Relaxed surfaces of ZnHfO3 (R-3c)

Miller indices refer to the conventional cell with roughly a = 5.3 Å, c = 14.2 Å. A slab's termination, or an adsorbate's site, needn't be the most stable one. Unless it was free, the lattice is the bulk crystal's, which may come from another functional.

A (01-12) slab (6 Hf, 18 O and 6 Zn atoms), relaxed in r2SCAN with the first 10 atoms held:
30
Lattice="5.3206 0 0 0 5.7111 0 0 0 25.2554" pbc="T T F"
Zn 2.66 0.943 11.385
O 4.575 0.943 11.385
Zn 0 3.798 11.385
O 3.406 3.798 11.385
O 1.703 0.051 12.783
O 0.957 2.906 12.783
Hf 0 1.131 13.327
Hf 2.66 3.987 13.327
O 3.618 2.212 13.871
O 4.363 5.068 13.871
O 0.663 0.843 7.474
O 1.997 3.699 7.474
Zn 0.425 2.768 7.572
Zn 2.236 5.623 7.572
O 4.381 2.51 8.879
O 3.6 5.366 8.879
Hf 5.264 0.655 9.444
Hf 2.717 3.51 9.444
O 1.675 1.832 9.989
O 0.986 4.688 9.989
O 0.905 1.317 15.262
O 1.755 4.173 15.262
Zn 2.876 1.477 15.494
Zn 5.105 4.333 15.494
O 3.827 0.197 16.647
O 4.154 3.053 16.647
Hf 0.209 1.452 17.094
Hf 2.451 4.307 17.094
O 1.573 2.685 17.8
O 1.088 5.541 17.8

A (10-14) slab (8 Hf, 24 O and 8 Zn atoms), relaxed in r2SCAN with the first 16 atoms held:
40
Lattice="5.3206 0 0 0 7.8055 0 0 0 25.5725" pbc="T T F"
Hf 0 0 11.365
Zn 2.66 1.951 11.365
O 4.575 1.951 11.365
Hf 0 3.903 11.365
O 0.745 5.854 11.365
Zn 2.66 5.854 11.365
O 1.703 3.257 12.388
O 3.618 7.159 12.388
O 0.957 0.37 13.184
O 4.363 4.273 13.184
Zn 0 1.675 14.207
O 3.406 1.675 14.207
Hf 2.66 3.627 14.207
Zn 0 5.578 14.207
O 1.915 5.578 14.207
Hf 2.66 7.53 14.207
O 0.891 0.859 7.647
O 4.429 4.762 7.647
Zn 5.288 2.347 8.346
Zn 0.032 6.249 8.346
O 3.348 2.232 8.365
O 1.972 6.135 8.365
Hf 2.502 0.354 8.607
Hf 2.819 4.257 8.607
O 0.978 3.522 9.537
O 4.343 7.424 9.537
O 1.747 0.599 10.41
O 3.574 4.501 10.41
O 0.914 3.028 15.163
O 4.407 6.931 15.163
O 1.683 0.105 16.036
O 3.638 4.008 16.036
Hf 0.159 3.273 16.965
Hf 5.162 7.176 16.965
Zn 2.693 1.28 17.227
O 4.633 1.395 17.208
Zn 2.628 5.183 17.227
O 0.688 5.298 17.208
O 1.769 2.768 17.926
O 3.552 6.67 17.926

A (11-26) slab (12 Hf, 36 O and 12 Zn atoms), relaxed in r2SCAN with the first 22 atoms held:
60
Lattice="7.8055 0 0 -3.6268 8.472 0 0 0 25.71" pbc="T T F"
Zn -1.124 7.873 11.07
Zn 2.779 7.873 11.07
O 4.085 3.419 11.57
O 5.101 0.646 11.712
O 2.779 6.069 11.712
Hf 0.828 5.367 11.962
Hf 4.731 5.367 11.962
O 0.182 1.615 12.213
O -1.124 4.665 12.213
O -2.429 7.314 12.355
Zn -1.124 2.861 12.855
Zn 2.779 2.861 12.855
O 0.458 6.879 13.355
O 2.779 1.057 13.497
O 1.474 4.106 13.497
Hf 0.828 0.354 13.747
Hf 4.731 0.354 13.747
O 4.361 5.075 13.998
O 3.055 8.124 13.998
O 5.377 2.302 14.14
Zn -0.848 6.32 14.64
Zn 3.055 6.32 14.64
O -1.496 7.432 7.848
O 0.217 5.007 8.034
Zn 2.519 0.973 8.077
O 2.596 6.614 8.117
O 1.024 2.065 8.203
Hf 0.619 6.941 8.44
O 4.335 0.502 8.548
Zn 1.813 3.95 8.46
Hf 4.524 6.886 8.604
O 3.554 3.278 8.696
Zn -1.059 4.39 9.323
O 6.357 2.577 9.822
O 4.168 8.329 9.843
O 5.247 5.598 9.876
Hf 4.37 2.096 10.016
Hf 0.502 1.94 10.155
O 0.262 6.705 10.381
O 2.458 1.197 10.468
O 0.969 3.898 10.503
O 0.687 1.823 15.207
O -0.802 4.524 15.242
O -2.233 7.488 15.329
Hf 1.154 3.782 15.555
Hf 5.091 3.625 15.694
O 4.214 0.123 15.834
O 3.105 3.144 15.888
O 1.666 5.864 15.867
Zn 2.714 1.331 16.386
O 5.907 2.443 17.014
Hf 1.31 7.307 17.106
Zn -0.157 1.771 17.249
O 5.126 5.219 17.162
Hf -2.59 7.252 17.27
O 0.631 3.657 17.507
Zn -0.864 4.748 17.633
O 3.238 7.579 17.593
O 1.439 0.714 17.676
O -0.475 6.761 17.862

A (01-15) slab (20 Hf, 60 O and 20 Zn atoms), relaxed in r2SCAN with the first 36 atoms held:
100
Lattice="5.3206 0 0 0 18.1283 0 0 0 27.2378" pbc="T T F"
O 3.618 4.579 11.514
O 0.957 13.643 11.514
Hf 2.66 6.416 11.783
Hf 0 15.48 11.783
O 1.703 8.253 12.052
O 4.363 17.317 12.052
O 0.745 3.174 12.395
Zn 2.66 3.174 12.395
Zn 0 12.238 12.395
O 3.406 12.238 12.395
O 4.363 7.159 12.738
O 1.703 16.223 12.738
Hf 0 8.996 13.007
Hf 2.66 18.06 13.007
O 3.618 1.769 13.276
O 0.957 10.833 13.276
Zn 0 5.754 13.619
O 1.915 5.754 13.619
Zn 2.66 14.818 13.619
O 4.575 14.818 13.619
O 0.957 0.675 13.962
O 3.618 9.739 13.962
Hf 0 2.512 14.231
Hf 2.66 11.576 14.231
O 4.363 4.349 14.5
O 1.703 13.413 14.5
O 0.745 8.334 14.843
Zn 2.66 8.334 14.843
Zn 0 17.398 14.843
O 3.406 17.398 14.843
O 1.703 3.255 15.186
O 4.363 12.319 15.186
Hf 2.66 5.092 15.455
Hf 0 14.156 15.455
O 3.618 6.929 15.724
O 0.957 15.993 15.724
O 2.587 6.141 7.395
O 4.929 15.241 7.579
O 3.467 2.487 7.745
Zn 3.196 4.428 7.836
O 0.935 0.5 8.066
O 3.818 9.413 8.142
Zn 5.268 2.177 8.162
Hf 2.661 7.812 8.346
Hf 5.177 16.934 8.403
Zn 5.301 13.716 8.623
O 4.793 4.859 8.842
O 1.895 13.861 8.89
O 3.354 17.445 8.932
O 0.865 8.352 8.988
Hf 2.578 1.295 9.272
O 1.355 2.901 9.368
Hf 5.14 10.215 9.4
O 4.414 12.14 9.367
Zn 5.297 6.647 9.495
Zn 2.559 15.671 9.488
O 3.453 7.202 10.017
O 0.759 16.325 10.017
O 1.67 11.007 10.138
O 4.286 1.959 10.288
Hf 2.644 12.869 10.429
Hf 5.305 3.924 10.545
O 3.735 14.671 10.71
O 0.989 5.671 10.893
O 1.904 0.728 11.183
O 4.492 9.753 11.185
Zn 2.553 9.793 11.343
Zn 5.312 0.742 11.395
Zn 5.312 10.766 15.843
Zn 2.553 1.716 15.895
O 4.492 1.756 16.052
O 1.904 10.781 16.055
O 0.989 5.837 16.345
O 3.735 14.966 16.528
Hf 5.305 7.584 16.692
Hf 2.644 16.767 16.808
O 4.286 9.55 16.95
O 1.67 0.501 17.099
O 3.453 4.307 17.221
O 0.759 13.312 17.221
Zn 5.297 4.861 17.743
Zn 2.559 13.965 17.749
Hf 5.14 1.294 17.838
O 1.355 8.607 17.87
O 4.414 17.497 17.871
Hf 2.578 10.213 17.966
O 0.865 3.157 18.249
O 3.354 12.192 18.306
O 1.895 15.776 18.347
O 4.793 6.649 18.396
Zn 5.301 15.92 18.615
Hf 5.177 12.702 18.834
Hf 2.661 3.696 18.892
O 3.818 2.096 19.096
Zn 5.268 9.331 19.076
O 0.935 11.008 19.172
Zn 3.196 7.08 19.401
O 3.467 9.022 19.493
O 4.929 14.396 19.659
O 2.587 5.367 19.843
